Relaxed structures from a DFT study of interstitial C at the coincidence interface of NiAl(110) with O-terminated α-quartz SiO2(0001)

They can include metastable forms and reference structures, such as a clean host or a free molecule. Learned potentials proposed many of the starting structures, and made any amorphous part.

A slab (Al92CNi92O96Si40, net moment 1.9 μB), relaxed in r2SCAN with the first 54 atoms held:
321
Lattice="8.5906 0 0 0 20.2483 0 0 0 36.5" pbc="T T F"
Si 1.721 12.199 15.049
O 2.204 10.683 15.067
Si 1.805 7.101 15.336
Si 5.924 9.851 15.316
Si 1.688 17.089 15.341
Si 6.051 14.707 15.378
Si 6.151 19.43 15.353
Si 1.35 2.234 15.541
Si 5.831 4.633 15.468
O 5.475 0.411 16.125
O 1.165 8.38 16.137
O 6.087 8.532 16.229
O 5.422 11.062 16.289
O 6.557 13.489 16.318
O 2.344 15.921 16.283
O 1.01 3.581 16.354
O 2.326 6.003 16.386
O 5.229 15.69 16.383
O 0.728 17.831 16.438
O 6.41 18.176 16.367
O 6.87 3.853 16.504
Al 2.36 9.73 16.47
O 1.416 0.973 16.603
O 4.889 5.296 16.65
O 1.46 12.817 16.575
Al 8.49 4.444 17.481
Al 3.287 5 17.531
Al 5.874 12.322 17.498
Al 5.809 16.915 17.548
Al 3.006 16.685 17.829
Al 0.069 16.781 17.811
Al 0.117 0.612 17.944
Al 2.833 0.674 17.907
Al 5.644 0.659 17.853
Al 0.334 8.46 17.875
Al 0.188 12.48 17.932
Al 2.891 12.56 17.924
Ni 1.487 14.754 17.912
Al 5.774 8.43 17.958
Ni 4.417 14.513 18.017
Ni 7.367 14.653 18.017
Al 5.869 4.613 18.116
Ni 4.17 10.477 18.078
Ni 1.561 18.764 18.133
Ni 7.201 18.951 18.122
Ni 7.101 2.482 18.219
Ni 1.925 3.15 18.195
Ni 1.363 6.28 18.234
Ni 4.206 18.799 18.171
Ni 4.3 2.659 18.31
Ni 7.466 6.517 18.319
Ni 7.521 10.481 18.267
Ni 2.962 8.428 18.371
Ni 1.549 10.507 18.466
O 3.619 18.619 6.504
O 4.514 12.818 6.594
O 8.093 16.006 6.606
O 0.29 10.148 6.721
O 0.008 0.394 6.843
O 4.612 2.854 6.845
O 8.557 5.292 6.85
O 4.348 7.27 6.87
O 5.251 11.876 7.677
O 0.922 4.362 7.766
O 5.013 16.925 7.786
O 0.911 19.724 7.815
O 5.272 1.83 7.906
O 0.965 9.303 7.918
Si 7.526 16.323 8.05
Si 3.849 18.122 8.016
O 5.217 6.63 8.069
Si 4.049 12.869 8.143
Si 8.335 10.336 8.232
O 6.292 17.476 8.171
Si 8.287 0.369 8.429
Si 4.066 2.82 8.366
Si 8.296 5.2 8.44
Si 3.971 7.627 8.402
O 2.628 12.287 8.579
O 6.916 9.771 8.677
O 6.961 14.954 8.742
O 2.58 17.402 8.698
O 2.62 2.279 8.757
O 7.056 4.423 9.072
O 2.669 7.04 9.105
O 4.365 9.041 9.066
O 0.115 11.643 9.105
O 4.423 14.099 9.108
O 8.553 17.044 9.09
O 4.403 19.228 9.071
O 7.015 19.92 9.057
O 0.128 1.6 9.385
O 4.447 3.979 9.425
O 0.092 6.423 9.421
Si 5.734 9.573 9.749
Si 1.528 12.127 9.747
Si 5.807 14.618 9.795
Si 1.382 17.335 9.763
Si 5.695 19.638 9.929
Si 1.565 2.074 9.953
Si 5.845 4.386 10.13
Si 1.427 6.998 10.13
O 5.404 10.954 10.512
O 1.347 13.517 10.525
O 1.287 18.724 10.611
O 5.352 0.792 10.682
O 1.101 8.476 10.689
O 5.47 15.914 10.69
O 1.327 3.46 10.763
O 5.669 5.838 10.815
O 6.234 8.461 10.814
O 2.007 10.986 10.79
O 6.306 13.433 10.781
O 1.713 16.148 10.814
O 2.147 0.958 10.962
O 6 18.516 11.058
O 6.157 3.275 11.268
O 1.823 5.998 11.356
Si 1.655 9.666 11.636
Si 5.829 12.111 11.555
Si 1.589 14.736 11.551
Si 6.063 7.13 11.69
Si 5.788 17.074 11.746
Si 1.777 19.813 11.689
Si 5.725 1.824 11.849
Si 1.515 4.523 11.953
O 3.014 9.156 12.33
O 2.978 14.536 12.371
O 7.461 6.893 12.469
O 7.065 11.631 12.46
O 4.531 12.421 12.476
O 0.285 14.746 12.535
O 3.07 19.315 12.513
O 7.151 16.767 12.577
O 4.381 2.006 12.743
O 0.518 10.003 12.728
O 4.487 17.106 12.73
O 0.58 20.117 12.729
O 6.928 1.28 12.767
O 0.125 4.592 12.815
O 4.872 7.338 12.763
O 2.749 4.113 12.926
Si 3.886 13.626 13.338
Si 3.948 8.472 13.431
Si 8.174 15.881 13.443
Si 8.122 11.023 13.493
Si 3.876 18.369 13.533
Si 8.121 0.66 13.641
Si 8.047 5.869 13.562
Si 3.683 3.058 13.72
O 0.822 16.733 14.042
O 4.851 9.607 14.132
O 5.102 14.36 14.114
O 5.176 19.107 14.118
O 0.358 12.251 14.18
O 0.23 1.899 14.435
O 0.664 6.548 14.374
O 4.874 3.826 14.5
O 2.901 13.115 14.5
O 6.825 5.527 14.576
O 3.068 7.731 14.569
O 7.354 10.218 14.66
O 7.588 19.859 14.744
O 2.796 2.309 14.84
O 7.402 15.331 14.755
O 2.925 17.974 14.787
Ni 7.174 16.693 19.713
Ni 4.482 12.613 19.768
Ni 7.214 12.616 19.832
Ni 1.528 16.649 19.844
Ni 4.455 16.675 19.771
Ni 7.217 0.534 19.922
Al 0.119 14.62 19.904
Al 2.966 14.632 19.873
Al 5.851 14.642 19.904
Ni 1.522 0.437 19.984
Ni 4.358 0.497 19.991
Al 0.157 2.539 19.966
Ni 7.335 4.527 20.034
Ni 4.3 4.556 20.02
Al 5.811 6.529 20.041
Al 2.988 6.612 20.009
Ni 7.273 8.546 19.996
Al 5.838 10.588 19.984
Ni 1.551 12.591 20.023
Al 0.062 18.701 19.976
Al 2.928 18.688 20.047
Al 5.795 18.744 19.984
Al 5.794 2.548 20.134
Ni 1.554 4.577 20.145
Ni 4.517 8.579 20.133
Al 2.913 2.483 20.181
Al 0.155 6.569 20.219
Ni 1.477 8.593 20.246
Al 0.075 10.596 20.24
Al 3.06 10.557 20.169
Ni 1.546 14.63 21.891
Ni 4.414 14.651 21.901
Ni 7.243 14.651 21.932
Al 2.981 16.648 21.896
Al 0.072 16.652 21.88
Al 5.828 16.671 21.902
Al 0.086 0.477 21.99
Al 5.812 0.48 22.021
Ni 7.28 2.489 22.042
Al 0.078 12.639 22.023
Al 3.017 12.629 22
Al 5.822 12.635 21.959
Ni 1.507 18.674 21.976
Ni 4.399 18.68 21.993
Ni 7.233 18.699 21.979
Al 2.949 0.467 22.05
Ni 1.488 2.5 22.104
Ni 4.385 2.509 22.102
Al 0.099 4.528 22.127
Al 2.963 4.536 22.128
Al 5.831 4.522 22.078
Ni 4.408 6.546 22.055
Ni 7.231 6.529 22.096
Ni 1.584 6.557 22.142
Al 2.995 8.571 22.133
Al 5.867 8.564 22.107
Ni 1.567 10.609 22.137
Ni 4.456 10.593 22.109
Ni 7.204 10.624 22.117
Al 0.076 8.573 22.159
Ni 1.539 16.645 23.896
Al 0.14 18.693 23.931
Ni 7.257 0.468 24.016
Ni 1.561 12.611 24.041
Al 0.102 14.635 23.965
Al 2.967 14.64 23.955
Al 5.823 14.659 23.959
Ni 4.394 16.682 23.972
Ni 7.25 16.66 23.951
Al 2.941 18.698 23.985
Al 5.804 18.694 24.019
Ni 1.521 0.511 24.061
Ni 4.39 0.478 24.071
Al 0.074 2.52 24.119
Al 2.961 2.51 24.115
Al 5.838 2.486 24.113
Ni 4.42 4.518 24.127
Al 5.821 6.547 24.144
Al 0.098 6.551 24.136
Ni 4.417 8.573 24.129
Al 0.095 10.607 24.106
Al 2.986 10.602 24.107
Al 5.835 10.608 24.13
Ni 4.42 12.617 24.087
Ni 7.215 12.631 24.063
Ni 1.527 4.545 24.162
Ni 7.244 4.535 24.175
Al 2.994 6.549 24.151
Ni 1.537 8.579 24.163
Ni 7.261 8.577 24.153
Ni 7.413 18.668 25.829
Ni 4.371 14.709 25.94
Al 0.157 16.656 25.925
Al 0.075 0.501 26.045
Al 0.096 12.637 26.015
Ni 1.544 14.634 26.006
Ni 7.265 14.672 25.982
Al 2.903 16.676 25.979
Al 5.79 16.7 26.046
Ni 1.523 18.728 26.03
Ni 4.235 18.695 26.002
Al 5.846 0.382 26.101
Al 2.948 0.488 26.096
Ni 4.412 2.447 26.146
Ni 1.527 2.508 26.119
Al 2.98 4.509 26.149
Ni 1.566 6.562 26.135
Ni 7.239 6.556 26.144
Al 2.99 8.589 26.139
Al 5.816 8.589 26.143
Ni 1.533 10.608 26.109
Ni 4.403 10.621 26.091
Ni 7.26 10.624 26.113
Al 3.003 12.642 26.121
Ni 7.231 2.495 26.157
Al 5.807 4.519 26.191
Al 0.102 4.551 26.202
Ni 4.395 6.551 26.205
Al 0.102 8.557 26.186
Al 5.768 12.717 26.219
Ni 5.982 18.609 27.677
Ni 1.5 12.673 27.942
Ni 7.394 16.609 27.857
Ni 1.473 0.503 27.978
Ni 7.336 12.642 27.954
Ni 5.754 14.833 27.968
Ni 1.448 16.673 28.026
Ni 4.191 16.856 28.013
Al 8.558 18.774 28.016
Ni 4.382 0.284 28.107
Ni 7.286 0.564 28.07
Ni 1.591 4.482 28.076
Ni 0.12 6.473 28.113
Ni 1.572 8.645 28.089
Ni 4.383 8.67 28.076
Ni 7.243 8.663 28.09
Al 0.077 14.602 28.104
Al 3.058 14.671 28.058
Al 2.971 2.448 28.228
Al 5.786 2.43 28.213
Al 0.103 2.526 28.241
Ni 4.355 4.54 28.178
Ni 7.224 4.504 28.162
Al 5.894 6.657 28.228
Al 0.116 10.683 28.218
Al 2.958 10.685 28.167
Al 5.842 10.657 28.158
Al 2.884 6.587 28.276
Al 2.726 18.733 28.274
C 4.633 18.585 29.007
Al 5.853 16.976 29.66
Al 0.103 8.008 29.79
Al 6.065 19.802 29.799
Al 8.514 16.799 29.928
Al 5.809 4.558 30.011

A slab (Al92CNi92O96Si40, net moment 0.3 μB), relaxed in r2SCAN with the first 54 atoms held:
321
Lattice="8.5906 0 0 0 20.2483 0 0 0 36.5" pbc="T T F"
Si 1.721 12.199 15.049
O 2.204 10.683 15.067
Si 1.805 7.101 15.336
Si 5.924 9.851 15.316
Si 1.688 17.089 15.341
Si 6.051 14.707 15.378
Si 6.151 19.43 15.353
Si 1.35 2.234 15.541
Si 5.831 4.633 15.468
O 5.475 0.411 16.125
O 1.165 8.38 16.137
O 6.087 8.532 16.229
O 5.422 11.062 16.289
O 6.557 13.489 16.318
O 2.344 15.921 16.283
O 1.01 3.581 16.354
O 2.326 6.003 16.386
O 5.229 15.69 16.383
O 0.728 17.831 16.438
O 6.41 18.176 16.367
O 6.87 3.853 16.504
Al 2.36 9.73 16.47
O 1.416 0.973 16.603
O 4.889 5.296 16.65
O 1.46 12.817 16.575
Al 8.49 4.444 17.481
Al 3.287 5 17.531
Al 5.874 12.322 17.498
Al 5.809 16.915 17.548
Al 3.006 16.685 17.829
Al 0.069 16.781 17.811
Al 0.117 0.612 17.944
Al 2.833 0.674 17.907
Al 5.644 0.659 17.853
Al 0.334 8.46 17.875
Al 0.188 12.48 17.932
Al 2.891 12.56 17.924
Ni 1.487 14.754 17.912
Al 5.774 8.43 17.958
Ni 4.417 14.513 18.017
Ni 7.367 14.653 18.017
Al 5.869 4.613 18.116
Ni 4.17 10.477 18.078
Ni 1.561 18.764 18.133
Ni 7.201 18.951 18.122
Ni 7.101 2.482 18.219
Ni 1.925 3.15 18.195
Ni 1.363 6.28 18.234
Ni 4.206 18.799 18.171
Ni 4.3 2.659 18.31
Ni 7.466 6.517 18.319
Ni 7.521 10.481 18.267
Ni 2.962 8.428 18.371
Ni 1.549 10.507 18.466
O 4.369 12.751 6.451
O 0.377 10.217 6.704
O 8.543 0.659 6.802
O 4.536 2.849 6.791
O 0.034 5.319 6.847
O 4.342 7.268 6.841
O 0.482 16.703 6.961
O 2.563 17.525 7.125
C 1.781 16.423 7.255
O 5.181 11.822 7.49
O 0.802 19.824 7.649
O 6.496 17.497 7.743
O 5.245 1.858 7.849
O 0.978 4.386 7.768
O 5.184 16.781 7.792
O 1.075 9.383 7.894
O 5.244 6.652 8.027
Si 4.127 12.933 8.042
Si 7.87 16.581 8.129
Si 8.444 10.408 8.225
Si 4.051 2.856 8.334
Si 3.84 17.712 8.254
Si 8.259 0.477 8.384
Si 8.357 5.238 8.44
Si 4.019 7.671 8.375
O 7.289 15.139 8.622
O 7.027 9.842 8.678
O 2.751 12.482 8.706
O 4.445 19.156 8.71
O 2.629 2.289 8.775
O 4.734 14.197 8.818
O 6.961 20.008 8.938
O 7.098 4.468 9.042
O 4.454 9.098 8.98
O 2.733 7.108 9.128
O 0.224 11.743 9.055
O 0.109 17.265 9.333
O 0.154 1.594 9.441
O 4.472 4.031 9.353
O 0.155 6.469 9.407
O 2.99 17.197 9.536
Si 6.072 14.659 9.612
Si 5.814 9.592 9.71
Si 5.627 19.632 9.749
Si 1.585 12.25 9.791
Si 1.572 2.154 9.982
Si 5.877 4.378 10.089
Si 1.472 7.068 10.133
Si 1.497 17.404 10.163
O 5.479 10.958 10.493
O 6.506 13.389 10.522
O 5.242 0.713 10.614
O 1.131 8.562 10.645
O 1.313 13.631 10.574
O 5.665 15.85 10.615
O 1.314 3.59 10.685
O 6.272 8.423 10.729
O 1.394 18.909 10.72
O 5.712 5.792 10.847
O 2.023 11.085 10.822
O 5.957 18.446 10.805
O 2.176 1.139 11.081
O 6.171 3.175 11.132
O 1.435 16.265 11.271
O 1.849 6.083 11.376
Si 5.919 12.191 11.442
Si 1.659 9.737 11.631
Si 5.821 17.072 11.649
Si 6.076 7.133 11.668
Si 1.475 14.734 11.742
Si 5.713 1.755 11.771
Si 1.87 19.983 11.815
Si 1.531 4.591 11.935
O 3.004 9.213 12.333
O 4.593 12.615 12.271
O 7.083 11.742 12.447
O 7.461 6.931 12.477
O 2.906 14.578 12.471
O 7.157 16.831 12.549
O 4.485 17.14 12.579
O 3.179 19.44 12.564
O 6.947 1.202 12.655
O 4.422 2.015 12.716
O 4.855 7.384 12.691
O 0.487 10.051 12.687
O 0.154 14.644 12.687
O 0.134 4.632 12.781
O 2.772 4.112 12.863
O 0.68 20.202 12.86
Si 3.906 13.641 13.318
Si 3.936 8.489 13.417
Si 8.107 11.068 13.48
Si 8.127 15.924 13.476
Si 3.914 18.354 13.503
Si 8.042 5.887 13.559
Si 8.107 0.705 13.664
Si 3.69 3.058 13.689
O 0.804 16.741 14.046
O 4.842 9.606 14.134
O 5.12 14.361 14.099
O 5.231 19.03 14.103
O 0.361 12.269 14.184
O 0.653 6.548 14.384
O 0.157 1.961 14.473
O 4.857 3.824 14.503
O 6.808 5.515 14.543
O 3.054 7.707 14.523
O 2.959 13.024 14.457
O 7.33 10.237 14.614
O 2.938 17.922 14.717
O 7.575 19.883 14.737
O 2.76 2.29 14.761
O 7.351 15.438 14.795
Ni 7.175 16.692 19.719
Ni 4.481 12.613 19.768
Ni 7.213 12.615 19.827
Ni 1.526 16.652 19.846
Ni 4.453 16.678 19.78
Ni 7.222 0.532 19.929
Al 0.119 14.621 19.903
Al 2.965 14.636 19.872
Al 5.851 14.645 19.901
Ni 1.517 0.439 19.986
Ni 4.36 0.492 19.997
Al 0.158 2.541 19.961
Ni 7.338 4.528 20.027
Ni 4.301 4.556 20.02
Al 5.812 6.529 20.039
Al 2.99 6.612 20.006
Ni 7.273 8.547 19.998
Al 5.836 10.587 19.98
Ni 1.552 12.593 20.018
Al 0.062 18.699 19.987
Al 5.801 18.743 19.992
Al 5.795 2.545 20.131
Ni 1.557 4.578 20.14
Ni 4.518 8.579 20.129
Al 2.919 18.69 20.059
Al 2.914 2.481 20.178
Al 0.157 6.57 20.218
Ni 1.479 8.593 20.244
Al 0.077 10.595 20.238
Al 3.061 10.557 20.168
Ni 1.545 14.635 21.885
Ni 7.241 14.643 21.923
Ni 4.417 14.657 21.896
Al 0.066 16.654 21.898
Al 2.978 16.655 21.904
Al 5.835 16.673 21.911
Al 0.078 0.474 22.003
Al 2.945 0.46 22.05
Al 5.824 0.476 22.021
Ni 7.283 2.499 22.03
Al 0.079 12.638 22.012
Al 3.019 12.633 21.992
Al 5.82 12.635 21.954
Ni 1.486 18.679 22.016
Ni 4.405 18.68 22
Ni 7.245 18.695 22.013
Ni 1.484 2.497 22.087
Ni 4.389 2.499 22.095
Al 0.104 4.528 22.117
Al 2.964 4.531 22.125
Al 5.829 4.521 22.073
Ni 4.408 6.539 22.052
Ni 7.231 6.524 22.096
Ni 1.588 6.559 22.137
Al 2.998 8.57 22.131
Al 5.865 8.561 22.104
Ni 1.572 10.609 22.135
Ni 4.456 10.596 22.109
Ni 7.202 10.621 22.108
Al 0.077 8.572 22.155
Al 0.104 14.641 23.947
Al 2.97 14.646 23.944
Ni 1.535 16.662 23.905
Ni 1.508 0.493 24.048
Ni 7.25 0.473 24.047
Ni 1.563 12.61 24.023
Ni 7.218 12.628 24.04
Al 5.819 14.657 23.961
Ni 4.405 16.686 23.975
Ni 7.234 16.669 23.998
Al 0.094 18.696 24.023
Al 2.946 18.7 24.007
Al 5.822 18.693 24.032
Ni 4.406 0.475 24.051
Al 0.086 2.514 24.103
Al 2.952 2.503 24.095
Al 5.841 2.492 24.099
Ni 4.416 4.504 24.133
Al 2.997 6.545 24.146
Al 5.82 6.541 24.139
Al 0.101 6.551 24.128
Ni 4.42 8.568 24.126
Ni 7.261 8.573 24.148
Al 0.095 10.603 24.095
Al 2.988 10.599 24.105
Al 5.836 10.607 24.125
Ni 4.419 12.622 24.089
Ni 1.528 4.544 24.154
Ni 7.252 4.534 24.159
Ni 1.538 8.578 24.161
Ni 7.285 14.671 25.95
Al 0.177 16.659 25.926
Al 2.95 0.48 26.048
Al 0.094 12.629 25.99
Ni 1.546 14.619 25.97
Ni 4.352 14.683 25.952
Al 2.912 16.675 25.961
Ni 4.332 18.693 26.006
Ni 7.295 18.66 26.026
Al 5.831 0.411 26.1
Al 0.102 0.482 26.055
Ni 1.532 2.505 26.105
Ni 4.4 2.479 26.114
Ni 7.255 2.495 26.117
Al 2.975 4.518 26.148
Ni 1.567 6.563 26.127
Ni 7.243 6.556 26.135
Al 2.99 8.586 26.135
Al 5.819 8.585 26.139
Ni 1.528 10.597 26.1
Ni 4.408 10.612 26.089
Ni 7.263 10.612 26.103
Al 2.997 12.619 26.109
Al 5.785 16.664 26.091
Ni 1.532 18.717 26.058
Al 0.106 4.548 26.186
Al 5.82 4.524 26.182
Ni 4.399 6.555 26.2
Al 0.102 8.551 26.182
Al 5.78 12.707 26.203
Ni 1.482 12.641 27.923
Ni 7.35 12.617 27.94
Ni 4.183 16.592 27.947
Ni 7.459 16.663 27.854
Ni 1.557 0.464 27.983
Ni 4.353 0.475 28.019
Ni 7.292 0.496 28.018
Ni 5.869 14.759 27.954
Ni 1.492 16.684 28.031
Ni 5.787 18.538 27.963
Ni 1.571 4.481 28.069
Ni 0.118 6.472 28.104
Ni 1.572 8.635 28.087
Ni 4.386 8.666 28.071
Ni 7.242 8.655 28.088
Al 0.075 14.597 28.059
Al 2.984 14.576 28.075
Al 0.068 18.771 28.101
Al 0.119 2.476 28.221
Al 2.968 2.487 28.233
Al 5.819 2.458 28.162
Ni 7.252 4.487 28.154
Ni 4.364 4.574 28.167
Al 5.904 6.65 28.224
Al 0.115 10.657 28.215
Al 2.956 10.678 28.162
Al 5.845 10.652 28.152
Al 3.023 18.685 28.163
Al 2.879 6.585 28.27
Al 5.863 16.728 29.571
Al 5.846 19.989 29.699
Al 0.102 7.996 29.79
Al 5.827 4.547 29.997
Al 8.588 16.682 29.951
